Crystal record: Pt3AuBi8 (R-3)

This crystal was built from Pt3AuSb8 (R-3; itself a constructed crystal) by replacing Sb by Bi.

How was it computed?
Structure relaxed by r2SCAN in the program VASP. Also run on that structure: BEEF-vdW (VASP). Relaxed separately: PBEsol (VASP) and the machine-learned potential PET-MAD-S 1.6.

Computing times, on virtual CPUs of a shared AMD EPYC server
Method | k-points | One run
r2SCAN (VASP) | 5×5×5 | not given
r2SCAN (GPAW) | 5×5×5 | 6.3 min on 8 CPUs
PBEsol (VASP) | 5×5×5 | not given
BEEF-vdW (VASP) | 5×5×5 | not given
PET-MAD-S 1.6 | n/a | under 1 s on 1 CPU
One run is the wall time to compute the 12-atom cell from scratch, at fixed geometry with those k-points, plus any analysis of its bands, orbitals and charges, which differs between methods.

BEEF-vdW is a GGA with nonlocal correlation for dispersion forces, fitted with surface chemistry in mind. The density of states is a broadened average over interpolated bands, and can be 20% or more from the value at the Fermi level itself.

Where are the atoms?
The crystal is trigonal (R-3). Its primitive cell in POSCAR format:
Pt3AuBi8
1.0
4.8367 2.7925 3.9265
-4.8367 2.7925 3.9265
0 -5.585 3.9265
Bi Pt Au
8 3 1
Direct
0.1294 0.1294 0.1294
0.8706 0.8706 0.8706
0.6312 0.8794 0.3664
0.3688 0.1206 0.6336
0.3664 0.6312 0.8794
0.6336 0.3688 0.1206
0.8794 0.3664 0.6312
0.1206 0.6336 0.3688
0 0 0.5
0.5 0 0
0 0.5 0
0.5 0.5 0.5

What does the calculation predict?
Formation energy (eV/atom): r2SCAN gives −0.198, PBEsol gives −0.190, PET-MAD-S 1.6 gives −0.210
Volume per atom (Å³): r2SCAN gives 26.52, PBEsol gives 25.89, PET-MAD-S 1.6 gives 26.39
Bulk modulus (GPa): PET-MAD-S 1.6 gives 83
Density of states within 0.4 eV of E_F (states/eV per atom): r2SCAN gives 0.37, PBEsol gives 0.40, BEEF-vdW gives 0.42

It has no band gap in r2SCAN, and the states at the Fermi level are mainly Bi p and Pt d.

What is known of its stability?
At 0 K, PET-MAD-S 1.6 finds no imaginary vibration at the zone centre.